Relaxed point defects in MgZnSn2As4 (I-4)

Each is one defect in a periodic cell, named by the atoms that it adds and removes. Nearby atoms may have rearranged, and its site needn't be the most stable one. Unless it was free, the lattice is the bulk crystal's, which may come from another functional.

Ti in place of one Sn atom (As24Mg6Sn11TiZn6), relaxed in r2SCAN+rVV10:
48
Lattice="2.9711 -8.9134 -5.9239 2.9711 8.9134 -5.9239 8.9134 -2.9711 5.9239" pbc="T T T"
Zn 5.911 -2.973 -8.895
Zn 5.941 2.972 -8.863
As 4.48 -4.381 -7.463
As 7.379 -1.563 -7.468
As 4.51 1.558 -7.418
Mg 8.955 -3.027 -6.019
Sn 5.932 -5.931 -5.944
Sn 5.95 -0.027 -5.904
Sn 11.879 0.006 -5.919
Mg 8.869 2.919 -5.831
Mg 3.025 2.999 -5.833
As 4.379 -7.36 -4.402
As 7.519 -4.508 -4.434
As 13.436 -4.503 -4.414
As 4.384 -1.475 -4.393
As 10.306 -1.458 -4.428
As 7.393 1.425 -4.273
As 4.503 4.505 -4.283
Sn 5.944 -8.894 -2.967
Zn 8.893 -5.947 -2.973
Sn 5.96 -3.005 -2.962
Sn 11.879 -2.964 -2.956
Zn 8.948 -0.014 -2.96
Ti 5.945 2.97 -2.985
Zn 3.003 -0.035 -2.949
Sn 11.886 2.973 -2.946
As 7.468 4.411 -1.662
As 4.425 1.544 -1.65
As 10.335 -10.469 -1.52
As 7.463 -7.331 -1.496
As 4.419 -4.554 -1.495
As 10.332 -4.534 -1.533
As 1.558 -1.418 -1.506
As 7.485 -1.424 -1.53
As 10.378 1.386 -1.497
Mg 5.911 0.061 -0.103
Mg 11.857 -5.95 -0.003
Sn 2.998 -2.967 0.02
Sn 8.906 -2.98 0.007
Mg 0.007 0.005 -0.007
Sn 8.905 2.961 -0.018
As 10.467 -7.485 1.544
As 7.347 -4.4 1.547
As 10.481 -1.563 1.539
As 4.559 -1.476 1.499
As 7.331 1.534 1.506
Sn 8.898 -0.012 2.938
Zn 5.923 -2.929 2.952

Ti in place of one Sn atom (As24Mg6Sn11TiZn6, charge -2, atomic moments summing to 1.5 μB), loosely relaxed in r2SCAN+rVV10:
48
Lattice="2.9711 -8.9134 -5.9239 2.9711 8.9134 -5.9239 8.9134 -2.9711 5.9239" pbc="T T T"
Mg 5.944 -0.004 -11.832
Zn 5.95 -3.024 -8.918
Sn 8.903 -0.014 -8.887
Zn 5.901 2.978 -8.835
As 7.379 -1.602 -7.465
As 4.515 -4.395 -7.434
As 4.503 1.542 -7.393
Mg 8.97 -3.027 -5.994
Sn 5.949 -6.026 -5.945
Sn 6.033 0.004 -5.896
Sn 11.871 0.004 -5.919
Mg 8.869 2.929 -5.88
Mg 3.006 3.021 -5.861
Sn 5.88 5.934 -5.902
As 4.345 -7.363 -4.352
As 7.498 -4.517 -4.441
As 13.467 -4.534 -4.379
As 10.313 -1.456 -4.407
As 4.394 -1.437 -4.42
As 7.465 1.462 -4.307
As 4.461 4.46 -4.316
Zn 8.906 -5.943 -2.997
Sn 5.949 -2.989 -2.977
Sn 11.906 -2.972 -2.966
Zn 3.007 -0.01 -2.951
Zn 8.938 0.014 -2.994
Ti 5.958 2.967 -2.966
Sn 11.852 2.985 -2.944
Zn 8.878 5.977 -2.936
As 4.44 1.471 -1.627
As 7.471 4.46 -1.616
As 10.348 -10.465 -1.515
As 7.476 -7.336 -1.525
As 4.396 -4.519 -1.504
As 10.335 -4.532 -1.533
As 1.535 -1.386 -1.543
As 7.496 -1.408 -1.539
As 10.35 1.392 -1.498
Mg 5.901 0.037 -0.076
Mg 11.88 -5.946 -0.007
Sn 8.906 -2.968 0.001
Sn 8.904 3.015 -0.022
As 10.456 -7.468 1.542
As 7.327 -4.383 1.531
As 4.538 -1.512 1.495
As 10.478 -1.544 1.526
As 7.355 1.532 1.5
Sn 8.915 0.007 2.954

Ti in place of one Sn atom (As24Mg6Sn11TiZn6, charge -4, atomic moments summing to 1.4 μB), relaxed in r2SCAN+rVV10:
48
Lattice="2.9711 -8.9134 -5.9239 2.9711 8.9134 -5.9239 8.9134 -2.9711 5.9239" pbc="T T T"
Sn 8.754 -0.282 -8.959
Zn 5.976 -2.931 -8.898
Zn 5.852 2.971 -8.899
As 4.496 -4.354 -7.527
As 4.645 1.533 -7.347
As 7.064 -1.575 -7.208
Mg 2.993 -8.87 -5.862
Sn 5.886 -5.9 -5.916
Mg 3.037 -2.89 -5.935
Mg 8.814 -2.899 -5.932
Mg 8.924 2.859 -5.937
Mg 3.08 2.957 -5.898
Ti 5.902 0.035 -5.812
As 10.299 -1.364 -4.471
As 4.362 -7.289 -4.367
As 7.521 -4.519 -4.395
As 13.43 -4.475 -4.371
As 4.387 -1.337 -4.386
As 7.469 1.386 -4.394
As 4.436 4.566 -4.376
Sn 5.906 -2.966 -2.995
Zn 8.969 0.06 -3.003
Sn 5.976 2.969 -2.957
Zn 8.927 5.888 -2.964
Zn 8.856 -5.976 -2.92
Sn 11.884 -2.851 -2.922
Zn 2.917 -0.054 -2.906
As 10.364 -10.505 -1.551
As 7.406 -7.472 -1.627
As 4.418 -4.621 -1.554
As 7.549 -1.408 -1.598
As 10.319 -4.535 -1.525
As 4.352 1.441 -1.509
As 10.398 1.373 -1.484
As 7.458 4.58 -1.47
As 1.533 -1.451 -1.438
Sn 8.916 -8.887 -0.067
Mg 5.993 0.004 -0.092
Sn 3.103 -3.009 -0.004
Sn 8.887 -2.977 -0.003
Sn 8.953 2.996 0
As 4.747 -1.612 1.433
As 10.528 -7.472 1.462
As 7.331 -4.432 1.517
As 10.486 -1.552 1.525
As 7.338 1.559 1.504
Sn 8.945 -5.974 2.928
Sn 8.899 -0.005 2.927

Ti in place of one Sn atom (As24Mg6Sn11TiZn6, charge -3, atomic moments summing to 2 μB), relaxed in r2SCAN+rVV10:
48
Lattice="2.9711 -8.9134 -5.9239 2.9711 8.9134 -5.9239 8.9134 -2.9711 5.9239" pbc="T T T"
Mg 5.93 0.003 -11.808
Zn 5.987 -2.963 -8.904
Sn 8.859 -0.107 -8.901
Zn 5.868 2.957 -8.873
As 4.516 -4.363 -7.472
As 7.212 -1.511 -7.39
As 4.627 1.505 -7.367
Mg 8.816 -2.902 -5.965
Sn 5.921 -5.94 -5.915
Mg 3.02 -2.897 -5.915
Ti 5.947 0.008 -5.877
Mg 3.057 2.925 -5.928
Mg 8.901 2.883 -5.892
As 10.277 -1.383 -4.458
As 4.354 -7.339 -4.381
As 7.497 -4.493 -4.4
As 13.428 -4.514 -4.37
As 4.431 -1.35 -4.418
As 7.476 1.349 -4.406
As 4.403 4.509 -4.389
Zn 8.895 -5.934 -2.969
Sn 5.893 -2.96 -2.964
Zn 8.954 0.049 -2.977
Sn 5.992 2.946 -2.98
Zn 8.889 5.917 -2.957
Sn 11.885 -2.875 -2.942
Zn 2.955 -0.052 -2.949
As 7.468 -7.37 -1.574
As 7.53 -1.416 -1.553
As 10.341 -10.484 -1.536
As 4.407 -4.604 -1.521
As 10.328 -4.536 -1.525
As 1.533 -1.428 -1.482
As 4.379 1.423 -1.525
As 10.392 1.38 -1.494
As 7.453 4.56 -1.479
Mg 5.965 -0.004 -0.054
Sn 8.903 -8.889 -0.027
Sn 3.013 -3.013 -0.006
Sn 8.897 -2.992 0.007
Sn 8.943 2.985 -0.008
As 10.514 -7.47 1.489
As 7.325 -4.421 1.54
As 4.605 -1.573 1.474
As 10.477 -1.551 1.529
As 7.351 1.543 1.508
Sn 8.931 -5.964 2.945
Sn 8.914 0.002 2.954

Ti in place of one Sn atom (As24Mg6Sn11TiZn6, charge -1, atomic moments summing to 0.8 μB), relaxed in r2SCAN+rVV10:
48
Lattice="2.9711 -8.9134 -5.9239 2.9711 8.9134 -5.9239 8.9134 -2.9711 5.9239" pbc="T T T"
Mg 5.943 -0.001 -11.84
Zn 5.931 -3.009 -8.908
Sn 8.906 -0.003 -8.887
Zn 5.905 2.958 -8.84
As 7.376 -1.591 -7.472
As 4.491 -4.395 -7.449
As 4.5 1.532 -7.393
Mg 8.957 -3.032 -6.005
Sn 5.927 -5.985 -5.939
Sn 5.991 -0.032 -5.894
Sn 11.869 0 -5.917
Sn 5.925 5.946 -5.903
Mg 8.855 2.917 -5.847
Mg 3.017 3.007 -5.843
As 4.353 -7.368 -4.368
As 7.504 -4.52 -4.435
As 13.45 -4.524 -4.396
As 4.381 -1.468 -4.399
As 10.31 -1.468 -4.411
As 7.418 1.432 -4.284
As 4.487 4.484 -4.306
Zn 8.896 -5.956 -2.985
Sn 5.946 -3.01 -2.969
Sn 11.892 -2.982 -2.954
Zn 8.945 -0.003 -2.97
Ti 5.938 2.956 -2.977
Zn 3.008 -0.019 -2.943
Sn 11.869 2.98 -2.947
Zn 8.874 5.97 -2.947
As 4.428 1.499 -1.608
As 7.455 4.425 -1.632
As 10.336 -10.472 -1.516
As 7.459 -7.338 -1.504
As 4.397 -4.543 -1.498
As 10.331 -4.545 -1.53
As 1.544 -1.401 -1.526
As 7.484 -1.429 -1.537
As 10.373 1.388 -1.497
Mg 5.908 0.036 -0.082
Mg 11.866 -5.959 -0.001
Sn 8.904 -2.982 0.004
Sn 8.905 2.987 -0.026
As 10.455 -7.485 1.547
As 7.331 -4.397 1.539
As 10.477 -1.558 1.533
As 4.548 -1.496 1.503
As 7.345 1.528 1.499
Sn 8.901 -0.009 2.943

Ti in place of one Sn atom (As24Mg6Sn11TiZn6, charge +2), loosely relaxed in r2SCAN+rVV10:
48
Lattice="2.9711 -8.9134 -5.9239 2.9711 8.9134 -5.9239 8.9134 -2.9711 5.9239" pbc="T T T"
Sn 8.877 0.023 -8.898
Zn 5.53 -2.692 -8.66
As 4.39 1.605 -7.562
As 7.323 -1.55 -7.488
As 4.44 -4.42 -7.428
Sn 5.761 -0.002 -6.056
Mg 8.874 -3.004 -6.031
Sn 5.91 -5.898 -5.852
Mg 3.02 2.917 -5.792
As 7.045 1.889 -4.761
As 13.345 -4.417 -4.463
As 10.209 -1.378 -4.513
As 5.241 3.665 -4.499
As 4.348 -7.357 -4.38
As 7.546 -4.479 -4.422
As 4.338 -1.405 -4.404
Sn 6.005 -2.891 -3.058
Zn 2.961 -5.909 -2.966
Zn 8.877 -5.933 -2.954
Sn 11.74 -2.917 -3.026
Zn 2.945 -0.097 -2.851
Zn 9.229 -0.163 -2.688
Ti 6.288 2.572 -2.492
As 4.555 -4.534 -1.656
As 4.305 1.527 -1.551
As 7.467 4.509 -1.629
As 10.382 -10.483 -1.457
As 7.502 -7.394 -1.536
As 10.277 -4.483 -1.533
As 7.441 -1.312 -1.512
As 1.608 -1.562 -1.378
As 10.432 1.482 -1.399
Mg 6.08 -5.864 -0.071
Sn 8.942 -8.898 0.008
Mg 11.829 -5.902 -0.018
Sn 3.192 -3.122 0.027
Sn 8.9 -2.914 0.032
Mg 0.077 -0.021 -0.007
Mg 5.813 0.038 0.003
Sn 8.833 2.98 0.023
As 10.472 -7.453 1.531
As 7.293 1.534 1.535
As 7.362 -4.361 1.582
As 10.474 -1.571 1.629
As 4.533 -1.54 1.591
Sn 8.954 -5.919 2.981
Zn 5.996 -2.896 3.012
Sn 8.855 -0.014 2.957

V in place of one Sn atom (As24Mg6Sn11VZn6, charge +1), relaxed in r2SCAN+rVV10:
48
Lattice="2.9711 -8.9134 -5.9239 2.9711 8.9134 -5.9239 8.9134 -2.9711 5.9239" pbc="T T T"
Zn 5.878 -2.961 -8.888
Zn 5.945 2.972 -8.879
As 4.473 -4.388 -7.474
As 7.374 -1.552 -7.483
As 4.508 1.57 -7.432
Mg 8.946 -3.033 -6.049
Sn 5.942 -5.901 -5.946
Sn 5.926 -0.026 -5.911
Mg 8.856 2.924 -5.798
Mg 3.039 2.985 -5.807
As 4.393 -7.351 -4.422
As 7.54 -4.505 -4.434
As 13.419 -4.496 -4.434
As 4.397 -1.489 -4.386
As 10.296 -1.46 -4.448
As 7.316 1.456 -4.201
As 4.562 4.475 -4.208
Sn 5.943 -8.879 -2.97
Zn 8.879 -5.954 -2.959
Sn 5.975 -3.016 -2.955
Sn 11.862 -2.963 -2.952
Zn 3.014 -0.056 -2.96
V 5.948 2.979 -2.986
Zn 8.963 -0.02 -2.948
As 4.474 1.614 -1.727
As 7.439 4.347 -1.74
As 10.321 -10.474 -1.507
As 7.442 -7.324 -1.477
As 4.427 -4.575 -1.499
As 10.327 -4.54 -1.532
As 1.576 -1.423 -1.484
As 7.49 -1.423 -1.53
As 10.393 1.384 -1.491
Mg 5.915 0.07 -0.122
Sn 8.903 -8.896 0.007
Mg 11.857 -5.948 -0.003
Sn 3.028 -2.978 0.022
Sn 8.912 -2.983 0.013
Mg 0.011 0.009 -0.01
Sn 8.894 2.932 -0.014
As 10.47 -7.483 1.543
As 4.559 -1.461 1.494
As 7.311 1.527 1.513
As 7.354 -4.402 1.56
As 10.481 -1.57 1.556
Zn 5.931 -2.908 2.929
Sn 8.88 -0.025 2.939
Sn 8.935 -5.937 2.983

V in place of one Sn atom (As24Mg6Sn11VZn6, charge -1, atomic moments summing to 1.8 μB), relaxed in r2SCAN+rVV10:
48
Lattice="2.9711 -8.9134 -5.9239 2.9711 8.9134 -5.9239 8.9134 -2.9711 5.9239" pbc="T T T"
Zn 5.934 -3.005 -8.911
Zn 5.931 2.972 -8.862
As 7.369 -1.568 -7.465
As 4.497 -4.393 -7.449
As 4.51 1.555 -7.412
Sn 5.96 -5.976 -5.959
Mg 8.954 -3.025 -6.015
Sn 5.992 0.005 -5.888
Sn 11.874 0.006 -5.917
Sn 5.926 5.93 -5.888
Mg 8.866 2.927 -5.85
Mg 3.018 3.01 -5.841
As 4.378 -7.361 -4.396
As 7.51 -4.51 -4.434
As 13.44 -4.524 -4.408
As 4.39 -1.451 -4.405
As 10.308 -1.46 -4.419
As 7.42 1.465 -4.276
As 4.497 4.463 -4.284
Sn 5.939 -8.91 -2.968
Zn 8.899 -5.945 -2.981
Sn 5.951 -2.995 -2.969
Sn 11.894 -2.97 -2.959
Zn 8.941 0.008 -2.975
V 5.946 2.961 -2.987
Zn 3.019 -0.011 -2.937
Sn 11.874 2.981 -2.943
Zn 8.87 5.965 -2.944
As 7.426 4.415 -1.66
As 4.46 1.523 -1.649
As 10.335 -10.471 -1.516
As 7.465 -7.334 -1.507
As 4.407 -4.537 -1.5
As 10.338 -4.535 -1.529
As 1.558 -1.409 -1.516
As 7.492 -1.421 -1.534
As 10.367 1.397 -1.491
Mg 5.91 0.051 -0.092
Mg 11.875 -5.949 -0.003
Sn 8.907 -2.977 0.008
Mg 0.005 -0.002 0.002
Sn 8.882 2.994 -0.037
As 10.461 -7.475 1.542
As 7.338 -4.393 1.544
As 10.48 -1.557 1.537
As 4.55 -1.493 1.496
As 7.341 1.533 1.505
Sn 8.903 -0.007 2.945

V in place of one Sn atom (As24Mg6Sn11VZn6, charge -3, atomic moments summing to 1.9 μB), loosely relaxed in r2SCAN+rVV10:
48
Lattice="2.9711 -8.9134 -5.9239 2.9711 8.9134 -5.9239 8.9134 -2.9711 5.9239" pbc="T T T"
Zn 5.982 -3.011 -8.913
Sn 8.911 -0.007 -8.885
Zn 5.902 2.977 -8.852
As 4.512 -4.358 -7.44
As 7.383 -1.597 -7.429
As 4.551 1.561 -7.388
Sn 5.94 -6.005 -5.973
Mg 9.004 -3.036 -6.024
Mg 14.834 -2.953 -5.917
Sn 6.049 0.034 -5.858
Mg 8.838 2.964 -5.874
Sn 5.847 5.892 -5.857
Mg 3.054 3.007 -5.834
As 7.54 -4.547 -4.487
As 4.351 -7.344 -4.381
As 13.454 -4.524 -4.384
As 4.392 -1.423 -4.426
As 10.299 -1.435 -4.421
As 7.422 1.554 -4.264
As 4.493 4.4 -4.227
Zn 8.901 -5.977 -3.027
Sn 5.949 -3.013 -3.001
Zn 8.907 0.06 -3.019
Sn 11.892 -2.962 -2.937
Zn 2.977 -0.081 -2.942
Sn 11.836 2.974 -2.942
V 5.938 2.948 -2.792
As 10.311 -4.578 -1.559
As 7.498 -1.404 -1.572
As 4.361 1.405 -1.612
As 7.556 4.493 -1.647
As 10.366 -10.407 -1.536
As 7.469 -7.298 -1.51
As 4.354 -4.513 -1.508
As 1.506 -1.414 -1.509
As 10.357 1.352 -1.473
Mg 5.877 -0.004 -0.085
Sn 8.891 -8.884 -0.006
Mg 11.87 -5.935 0
Sn 8.913 -2.971 -0.038
Sn 8.919 3.007 -0.041
As 10.458 -7.474 1.543
As 7.34 -4.365 1.51
As 10.504 -1.589 1.509
As 4.523 -1.548 1.502
As 7.341 1.525 1.454
Sn 8.95 0.025 2.908
Zn 5.968 -2.908 2.967

V in place of one Sn atom (As24Mg6Sn11VZn6, charge -2, atomic moments summing to 2.4 μB), loosely relaxed in r2SCAN+rVV10:
48
Lattice="2.9711 -8.9134 -5.9239 2.9711 8.9134 -5.9239 8.9134 -2.9711 5.9239" pbc="T T T"
Mg 5.937 0.001 -11.833
Zn 5.997 -3.033 -8.933
Zn 5.923 2.971 -8.842
As 7.385 -1.572 -7.468
As 4.518 -4.361 -7.448
As 4.513 1.541 -7.396
Sn 5.943 -6.002 -5.972
Mg 8.974 -3.027 -6.023
Sn 6.031 0.015 -5.868
Sn 11.876 0.01 -5.919
Mg 8.854 2.933 -5.852
Sn 5.886 5.924 -5.861
Mg 3.026 3.013 -5.842
As 7.498 -4.517 -4.455
As 4.368 -7.362 -4.376
As 13.462 -4.541 -4.39
As 10.311 -1.455 -4.416
As 4.383 -1.443 -4.417
As 7.396 1.529 -4.263
As 4.526 4.395 -4.271
Sn 5.951 -8.917 -2.969
Zn 8.903 -5.948 -3.002
Sn 5.934 -2.998 -2.983
Sn 11.909 -2.97 -2.967
Zn 8.9 0.032 -3.019
Zn 2.963 -0.056 -2.947
Sn 11.848 2.964 -2.927
V 5.947 2.953 -2.843
As 4.386 1.453 -1.656
As 7.499 4.478 -1.664
As 7.485 -1.419 -1.561
As 10.362 -10.442 -1.519
As 7.47 -7.323 -1.511
As 4.394 -4.518 -1.489
As 10.335 -4.531 -1.545
As 1.516 -1.42 -1.512
As 10.341 1.36 -1.491
Mg 5.897 0.046 -0.11
Mg 11.868 -5.944 -0.006
Sn 8.902 -2.967 -0.009
Sn 8.901 3.012 -0.048
As 10.46 -7.473 1.548
As 7.347 -4.393 1.533
As 10.475 -1.552 1.528
As 4.558 -1.499 1.49
As 7.347 1.533 1.48
Sn 8.923 0.024 2.944
Zn 5.947 -2.922 2.976

V in place of one Sn atom (As24Mg6Sn11VZn6, atomic moments summing to 1 μB), relaxed in r2SCAN+rVV10:
48
Lattice="2.9711 -8.9134 -5.9239 2.9711 8.9134 -5.9239 8.9134 -2.9711 5.9239" pbc="T T T"
Mg 5.947 -0.007 -11.835
Zn 5.965 -2.983 -8.861
Sn 8.898 -0.001 -8.855
Zn 5.926 2.982 -8.855
As 4.509 -4.387 -7.434
As 7.254 -1.439 -7.376
As 4.628 1.441 -7.384
Mg 3.012 2.93 -5.951
Sn 5.939 -5.954 -5.914
Mg 3.029 -2.896 -5.898
Mg 8.861 -2.938 -5.944
V 5.929 -0.014 -5.938
Mg 8.878 2.901 -5.906
Sn 5.945 5.942 -5.914
As 4.54 -1.301 -4.459
As 7.347 1.304 -4.5
As 4.371 -7.368 -4.378
As 7.507 -4.512 -4.401
As 13.447 -4.522 -4.385
As 10.345 -1.427 -4.418
As 4.371 4.507 -4.401
Zn 8.924 -5.943 -2.969
Sn 5.947 -2.965 -2.974
Zn 2.961 -0.027 -2.993
Zn 8.917 0.015 -3.01
Sn 5.931 2.943 -2.986
Zn 8.89 5.937 -2.954
Sn 11.896 -2.962 -2.942
As 10.353 -10.486 -1.528
As 7.497 -7.349 -1.517
As 4.416 -4.523 -1.512
As 10.345 -4.533 -1.517
As 1.549 -1.411 -1.524
As 7.493 -1.4 -1.54
As 4.382 1.397 -1.533
As 10.348 1.401 -1.536
As 7.454 4.52 -1.524
Sn 8.951 -8.901 -0.003
Sn 8.883 -2.988 -0.004
Mg 5.932 -0.009 -0.012
Sn 8.91 2.966 0.009
As 10.511 -7.45 1.53
As 7.317 -4.426 1.529
As 10.466 -1.554 1.504
As 4.519 -1.528 1.543
As 7.351 1.524 1.524
Sn 8.915 -5.938 2.958
Sn 8.923 -0.009 2.958

Mn in place of one Sn atom (As24Mg6MnSn11Zn6, charge +3, atomic moments summing to 2.5 μB), relaxed in r2SCAN+rVV10:
48
Lattice="2.9711 -8.9134 -5.9239 2.9711 8.9134 -5.9239 8.9134 -2.9711 5.9239" pbc="T T T"
Zn 5.951 -2.981 -8.879
Sn 8.894 0.016 -8.824
As 4.534 -4.369 -7.442
As 7.244 -1.438 -7.391
As 4.67 1.439 -7.408
Mg 8.882 -2.944 -5.96
Mg 3.013 2.919 -5.967
Sn 5.946 -5.931 -5.87
Mg 3.038 -2.898 -5.89
Mn 5.922 -0.019 -5.943
Sn 11.907 0.008 -5.88
Mg 8.846 2.896 -5.936
Sn 5.935 5.944 -5.903
As 7.34 1.267 -4.489
As 4.368 -7.374 -4.383
As 7.527 -4.484 -4.389
As 13.46 -4.496 -4.417
As 10.355 -1.457 -4.395
As 4.542 -1.285 -4.442
As 4.363 4.5 -4.405
Zn 8.934 -5.934 -2.96
Zn 2.961 -0.016 -3.002
Zn 8.902 -0.023 -2.993
Sn 5.933 2.92 -2.967
Zn 8.891 5.917 -2.975
Zn 2.981 -5.924 -2.942
Sn 11.92 -2.986 -2.906
Sn 5.958 -2.944 -2.947
Sn 11.871 2.958 -2.947
As 10.299 -10.476 -1.559
As 1.556 -1.405 -1.565
As 10.325 1.379 -1.557
As 7.477 4.51 -1.554
As 7.523 -7.345 -1.525
As 4.394 -4.51 -1.538
As 10.345 -4.539 -1.513
As 7.505 -1.39 -1.526
As 4.34 1.41 -1.546
Sn 8.884 -2.999 0.023
Mg 0.014 0.01 -0.016
Mg 5.931 0.007 0.007
Sn 8.919 2.954 0.015
As 10.517 -7.449 1.535
As 7.305 -4.454 1.509
As 4.503 -1.508 1.537
As 10.458 -1.534 1.503
As 7.355 1.532 1.525
Sn 8.923 -0.003 2.994

Mn in place of one Sn atom (As24Mg6MnSn11Zn6, charge +1, atomic moments summing to 2.5 μB), relaxed in r2SCAN+rVV10:
48
Lattice="2.9711 -8.9134 -5.9239 2.9711 8.9134 -5.9239 8.9134 -2.9711 5.9239" pbc="T T T"
Zn 5.954 -2.967 -8.85
Sn 8.897 -0.005 -8.834
As 4.517 -4.377 -7.427
As 7.272 -1.462 -7.363
As 4.648 1.461 -7.391
Mn 5.925 -0.021 -5.958
Mg 3 2.94 -5.957
Sn 5.937 -5.952 -5.91
Mg 8.891 -2.954 -5.93
Mg 3.033 -2.898 -5.901
Mg 8.863 2.905 -5.922
As 4.544 -1.267 -4.453
As 7.327 1.277 -4.492
As 4.375 -7.382 -4.369
As 7.505 -4.51 -4.391
As 13.455 -4.524 -4.397
As 10.358 -1.44 -4.407
As 4.368 4.507 -4.401
Zn 8.932 -5.947 -2.96
Sn 5.961 -2.944 -2.967
Zn 2.949 0.021 -2.987
Zn 8.909 -0.029 -3.008
Sn 5.919 2.938 -2.981
Sn 11.884 2.964 -2.96
Zn 8.888 5.933 -2.968
Zn 2.98 -5.926 -2.944
Sn 11.924 -2.971 -2.927
As 10.329 1.384 -1.561
As 10.345 -10.495 -1.536
As 7.495 -7.344 -1.51
As 4.412 -4.511 -1.529
As 10.352 -4.531 -1.518
As 1.551 -1.401 -1.545
As 7.483 -1.386 -1.523
As 4.381 1.397 -1.529
As 7.461 4.513 -1.542
Sn 8.946 -8.913 -0.007
Sn 2.964 -2.966 -0.003
Sn 8.884 -2.99 -0.01
Mg 0.006 -0.002 -0.002
Mg 5.92 0.001 0.009
Sn 8.912 2.959 0.001
As 10.505 -7.457 1.527
As 7.319 -4.435 1.525
As 4.504 -1.535 1.546
As 10.454 -1.541 1.496
As 7.358 1.528 1.531
Sn 8.92 -0.003 2.977

Mn in place of one Sn atom (As24Mg6MnSn11Zn6, charge -1, atomic moments summing to 3.8 μB), loosely relaxed in r2SCAN+rVV10:
48
Lattice="2.9711 -8.9134 -5.9239 2.9711 8.9134 -5.9239 8.9134 -2.9711 5.9239" pbc="T T T"
Mg 5.95 -0.001 -11.835
Zn 5.979 -3.02 -8.894
Sn 8.917 -0.006 -8.884
Zn 5.924 2.977 -8.85
As 4.506 -4.385 -7.446
As 7.387 -1.574 -7.443
As 4.512 1.55 -7.407
Mg 8.986 -3.04 -6.011
Sn 5.937 -5.99 -5.933
Sn 6 0.011 -5.882
Mg 8.9 2.921 -5.878
Mg 3.002 2.992 -5.856
Sn 5.934 5.903 -5.872
As 4.363 -7.37 -4.366
As 7.501 -4.508 -4.442
As 13.463 -4.528 -4.385
As 10.314 -1.454 -4.414
As 4.384 -1.439 -4.405
As 7.417 1.513 -4.319
As 4.487 4.42 -4.303
Zn 8.91 -5.949 -3.012
Sn 5.944 -2.99 -2.979
Zn 8.905 0.026 -2.993
Sn 11.898 -2.971 -2.947
Zn 2.987 -0.028 -2.917
Mn 5.945 2.95 -2.94
Sn 11.868 2.974 -2.94
Zn 8.886 5.967 -2.927
As 4.39 1.538 -1.661
As 7.464 4.435 -1.658
As 10.354 -10.464 -1.519
As 7.493 -7.342 -1.527
As 4.418 -4.539 -1.503
As 10.325 -4.534 -1.541
As 1.544 -1.434 -1.497
As 7.474 -1.408 -1.545
As 10.342 1.397 -1.502
Mg 5.876 0.072 -0.114
Sn 8.915 -8.909 0.007
Mg 11.872 -5.936 -0.005
Sn 8.896 -2.97 0
Sn 8.895 3.021 -0.031
As 10.467 -7.471 1.542
As 7.339 -4.39 1.539
As 10.467 -1.561 1.538
As 4.555 -1.498 1.493
As 7.35 1.531 1.474
Sn 8.906 0.008 2.946

Mn in place of one Sn atom (As24Mg6MnSn11Zn6, charge -3, atomic moments summing to 3.8 μB), loosely relaxed in r2SCAN+rVV10:
48
Lattice="2.9711 -8.9134 -5.9239 2.9711 8.9134 -5.9239 8.9134 -2.9711 5.9239" pbc="T T T"
Zn 5.949 -2.991 -8.927
Zn 5.922 2.961 -8.849
As 4.513 -4.381 -7.454
As 7.371 -1.6 -7.426
As 4.531 1.553 -7.391
Sn 5.952 -6.005 -5.97
Mg 8.989 -3.028 -5.976
Mg 2.967 -8.887 -5.911
Sn 6.02 -0.005 -5.876
Mg 8.879 2.941 -5.873
Mg 3.014 3.024 -5.861
Sn 5.895 5.924 -5.87
As 4.355 -7.329 -4.378
As 7.514 -4.546 -4.443
As 13.447 -4.505 -4.389
As 4.354 -1.403 -4.41
As 10.343 -1.445 -4.39
As 7.457 1.462 -4.339
As 4.438 4.492 -4.322
Sn 5.944 -8.926 -2.973
Zn 8.907 -5.968 -3.018
Sn 5.927 -2.995 -2.999
Zn 8.909 0.03 -3.014
Mn 5.936 2.966 -2.974
Sn 11.853 2.971 -2.958
Sn 11.908 -2.974 -2.937
Zn 2.989 -0.014 -2.903
Zn 8.878 5.954 -2.902
As 7.486 -1.413 -1.558
As 4.424 1.465 -1.604
As 7.464 4.461 -1.604
As 10.358 -10.451 -1.539
As 7.5 -7.325 -1.503
As 10.322 -4.554 -1.55
As 4.378 -4.537 -1.498
As 1.528 -1.416 -1.497
As 10.329 1.382 -1.488
Mg 5.88 0.016 -0.072
Sn 8.938 -8.902 0.007
Mg 11.883 -5.946 -0.005
Sn 8.897 -2.972 -0.009
Sn 8.893 3.023 -0.039
As 7.316 -4.355 1.541
As 4.564 -1.56 1.514
As 10.514 -1.588 1.51
As 7.341 1.548 1.47
As 10.496 -7.489 1.555
Sn 8.93 0.006 2.906

Mn in place of one Sn atom (As24Mg6MnSn11Zn6, charge -2, atomic moments summing to 4.4 μB), loosely relaxed in r2SCAN+rVV10:
48
Lattice="2.9711 -8.9134 -5.9239 2.9711 8.9134 -5.9239 8.9134 -2.9711 5.9239" pbc="T T T"
Mg 5.943 0.005 -11.84
Zn 5.964 -3.005 -8.947
Sn 8.914 -0.011 -8.883
Zn 5.933 2.963 -8.834
As 4.509 -4.374 -7.452
As 7.375 -1.587 -7.457
As 4.517 1.544 -7.381
Sn 5.95 -6.001 -5.972
Mg 8.985 -3.021 -5.997
Sn 6.028 0.001 -5.873
Mg 8.867 2.905 -5.858
Mg 3.016 3.038 -5.853
Sn 5.889 5.93 -5.869
As 4.372 -7.365 -4.375
As 7.492 -4.511 -4.446
As 13.445 -4.514 -4.393
As 10.333 -1.454 -4.401
As 4.386 -1.444 -4.408
As 7.443 1.457 -4.299
As 4.471 4.466 -4.308
Zn 8.912 -5.949 -3.019
Sn 5.937 -2.998 -2.97
Zn 8.916 0.012 -3.013
Mn 5.949 2.956 -2.965
Sn 11.911 -2.966 -2.948
Zn 2.996 -0.007 -2.928
Sn 11.859 2.971 -2.936
Zn 8.872 5.951 -2.915
As 4.423 1.486 -1.626
As 7.448 4.451 -1.624
As 10.356 -10.455 -1.53
As 7.484 -7.332 -1.524
As 4.399 -4.525 -1.479
As 10.332 -4.535 -1.539
As 1.538 -1.41 -1.523
As 7.48 -1.417 -1.54
As 10.342 1.385 -1.502
Mg 5.875 0.044 -0.091
Sn 8.891 3.027 -0.051
Sn 8.916 -8.907 0.003
Mg 11.874 -5.946 -0.005
Sn 8.897 -2.974 0.001
As 7.334 -4.399 1.538
As 4.549 -1.514 1.507
As 10.478 -1.547 1.52
As 7.358 1.531 1.472
As 10.47 -7.477 1.552
Sn 8.919 0.017 2.937
